Relaxed structures: R-3 CaSnF6(01-12) on P63/mmc MoSe2(0001)

2 cells of CaSnF6(01-12) on 6 of MoSe2(0001), with [01-1-1] along [1-100]; the film is strained by −2.6% and −4.1% in the plane and +0.9% along its normal. The learned potential PET-MAD placed the film on the substrate, for up to three pairs of terminations. DFT then relaxed up to 6 Å on each side of the interface, with the rest of the substrate held and the rest of the film rigid, and the same atoms of each slab alone.

The interface (10 Ca, 60 F, 24 Mo, 48 Se and 10 Sn atoms), relaxed in r2SCAN+rVV10:
152
Lattice="0 5.733 0 -9.9299 0 0 0 0 57.6" pbc="T T F"
Se -8.27 0.955 6.67
Se -4.96 0.955 6.67
Se -1.65 0.955 6.67
Se -9.925 3.822 6.67
Se -6.615 3.822 6.67
Se -3.305 3.822 6.67
Mo -9.927 1.91 8.325
Mo -6.617 1.91 8.325
Mo -3.307 1.91 8.325
Mo -8.272 4.777 8.325
Mo -4.962 4.777 8.325
Mo -1.652 4.777 8.325
Se -8.273 0.954 9.974
Se -4.963 0.954 9.974
Se -1.653 0.954 9.974
Se -9.928 3.821 9.974
Se -6.617 3.821 9.974
Se -3.308 3.821 9.974
Se -6.62 1.911 13.258
Se -3.31 1.911 13.258
Se 0 1.911 13.258
Se -8.275 4.777 13.258
Se -4.965 4.777 13.258
Se -1.655 4.777 13.258
Mo -8.275 0.956 14.918
Mo -4.965 0.956 14.918
Mo -1.655 0.956 14.918
Mo -6.62 3.822 14.918
Mo -3.31 3.822 14.918
Mo 0 3.822 14.918
Se -6.62 1.911 16.577
Se -3.31 1.911 16.577
Se 0 1.911 16.577
Se -8.275 4.777 16.577
Se -4.965 4.777 16.577
Se -1.655 4.777 16.577
Se -8.275 0.956 19.821
Se -4.965 0.956 19.821
Se -1.655 0.956 19.821
Se -6.62 3.822 19.821
Se -3.31 3.822 19.821
Se 0 3.822 19.821
Mo -6.62 1.911 21.481
Mo -3.31 1.911 21.481
Mo 0 1.911 21.481
Mo -8.275 4.777 21.481
Mo -4.965 4.777 21.481
Mo -1.655 4.777 21.481
Se -8.275 0.956 23.14
Se -4.965 0.956 23.14
Se -1.655 0.956 23.14
Se -6.62 3.822 23.14
Se -3.31 3.822 23.14
Se 0 3.822 23.14
Se -9.899 1.927 26.391
Se -6.601 1.924 26.395
Se -3.292 1.923 26.377
Se -8.25 4.791 26.396
Se -4.947 4.787 26.384
Se -1.625 4.791 26.382
Mo -4.942 0.965 28.04
Mo -1.634 0.974 28.033
Mo -3.284 3.835 28.034
Mo -8.25 0.965 28.055
Mo -9.906 3.837 28.05
Mo -6.596 3.834 28.052
Se -9.912 1.919 29.701
Se -6.59 1.921 29.714
Se -3.291 1.923 29.688
Se -8.253 4.788 29.706
Se -4.93 4.785 29.689
Se -1.634 4.809 29.686
F -1.714 3.127 32.188
F -6.348 5 32.408
F -3.551 5.673 32.572
F -8.995 3.295 32.695
F -4.327 2.998 32.919
F -8.649 0.297 33.087
Ca -0.424 1.634 33.494
Sn -2.809 4.098 33.514
Ca -5.268 1.062 33.606
Sn -7.714 4.391 33.699
F -1.275 5.285 33.868
F -6.814 2.668 34.006
F -2.175 2.58 34.601
F -6.564 5.483 34.878
F -3.732 4.808 35.117
F -8.819 4.239 35.32
F -9.752 1.607 35.66
F -4.734 1.729 35.674
F -6.226 3.784 36.821
F -1.272 3.793 36.825
F -2.244 1.115 36.857
F -7.261 1.192 36.91
Sn -5.581 2.037 37.425
Sn -0.616 2.037 37.425
Ca -8.063 4.905 37.422
Ca -3.099 4.905 37.422
F -9.846 0.312 38.06
F -4.881 0.312 38.06
F -8.943 2.977 38.057
F -3.978 2.977 38.057
F -6.339 2.361 39.218
F -1.374 2.361 39.218
F -7.306 5.231 39.527
F -2.341 5.231 39.527
F -8.758 1.55 40.688
F -3.794 1.55 40.688
F -9.674 4.624 40.696
F -4.709 4.624 40.696
Ca -5.581 2.69 41.319
Ca -0.616 2.69 41.319
Sn -8.063 5.555 41.322
Sn -3.099 5.555 41.322
F -6.461 0.762 41.954
F -1.496 0.762 41.954
F -7.364 3.83 41.957
F -2.399 3.83 41.957
F -8.821 0.145 43.114
F -3.856 0.145 43.114
F -9.788 3.016 43.424
F -4.823 3.016 43.424
F -7.192 2.409 44.593
F -2.227 2.409 44.593
F -6.276 5.068 44.585
F -1.311 5.068 44.585
Ca -8.063 0.475 45.216
Ca -3.099 0.475 45.216
Sn -5.581 3.34 45.219
Sn -0.616 3.34 45.219
F -9.883 1.6 45.847
F -4.918 1.6 45.847
F -8.934 4.263 45.84
F -3.969 4.263 45.84
F -6.418 3.672 46.973
F -1.453 3.672 46.973
F -7.449 0.788 47.386
F -2.484 0.788 47.386
F -9.821 0.136 48.503
F -4.856 0.136 48.503
F -8.894 2.878 48.461
F -3.929 2.878 48.461
Ca -5.771 3.959 49.061
Ca -0.806 3.959 49.061
Sn -8.245 1.133 49.171
Sn -3.28 1.133 49.171
F -6.596 2.055 49.733
F -1.631 2.055 49.733
F -7.52 5.124 49.805
F -2.555 5.124 49.805
F -9.102 1.517 50.844
F -4.138 1.517 50.844

The strained slab of R-3 CaSnF6(01-12) alone (10 Ca, 60 F and 10 Sn atoms), relaxed in r2SCAN+rVV10:
80
Lattice="0 5.733 0 -9.9299 0 0 0 0 32" pbc="T T F"
F -1.72 3.178 6.65
F -6.365 5.015 6.915
F -3.605 5.656 7.012
F -8.991 3.316 7.189
F -4.321 2.97 7.444
F -8.662 0.31 7.643
Ca -0.419 1.684 8.018
Sn -2.824 4.124 7.977
Ca -5.258 1.044 8.141
Sn -7.713 4.397 8.212
F -1.318 5.351 8.329
F -6.816 2.668 8.513
F -2.157 2.645 9.1
F -6.569 5.476 9.408
F -3.744 4.853 9.582
F -8.827 4.223 9.829
F -9.77 1.602 10.185
F -4.744 1.738 10.201
F -6.247 3.782 11.348
F -2.265 1.113 11.37
F -7.282 1.188 11.429
F -1.291 3.794 11.356
Sn -5.603 2.033 11.945
Sn -0.638 2.033 11.945
Ca -8.085 4.901 11.943
Ca -3.12 4.901 11.943
F -9.868 0.308 12.581
F -4.903 0.308 12.581
F -8.965 2.973 12.577
F -4 2.973 12.577
F -6.361 2.356 13.738
F -1.396 2.356 13.738
F -7.328 5.227 14.047
F -2.363 5.227 14.047
F -8.78 1.546 15.209
F -3.816 1.546 15.209
F -9.696 4.62 15.216
F -4.731 4.62 15.216
Ca -5.603 2.686 15.84
Ca -0.638 2.686 15.84
Sn -8.085 5.551 15.842
Sn -3.12 5.551 15.842
F -6.483 0.758 16.474
F -1.518 0.758 16.474
F -7.386 3.826 16.478
F -2.421 3.826 16.478
F -8.843 0.141 17.635
F -3.878 0.141 17.635
F -9.81 3.012 17.944
F -4.845 3.012 17.944
F -7.214 2.405 19.113
F -2.249 2.405 19.113
F -6.298 5.064 19.105
F -1.333 5.064 19.105
Ca -8.085 0.47 19.736
Ca -3.12 0.47 19.736
Sn -5.603 3.336 19.739
Sn -0.638 3.336 19.739
F -9.905 1.596 20.367
F -4.94 1.596 20.367
F -8.956 4.259 20.36
F -3.991 4.259 20.36
F -6.44 3.667 21.494
F -1.475 3.667 21.494
F -7.471 0.783 21.906
F -2.506 0.783 21.906
F -9.843 0.132 23.023
F -4.878 0.132 23.023
F -8.916 2.874 22.981
F -3.951 2.874 22.981
Ca -5.793 3.955 23.581
Ca -0.828 3.955 23.581
Sn -8.267 1.129 23.691
Sn -3.302 1.129 23.691
F -6.617 2.051 24.253
F -1.653 2.051 24.253
F -7.542 5.12 24.326
F -2.577 5.12 24.326
F -9.124 1.513 25.364
F -4.159 1.513 25.364
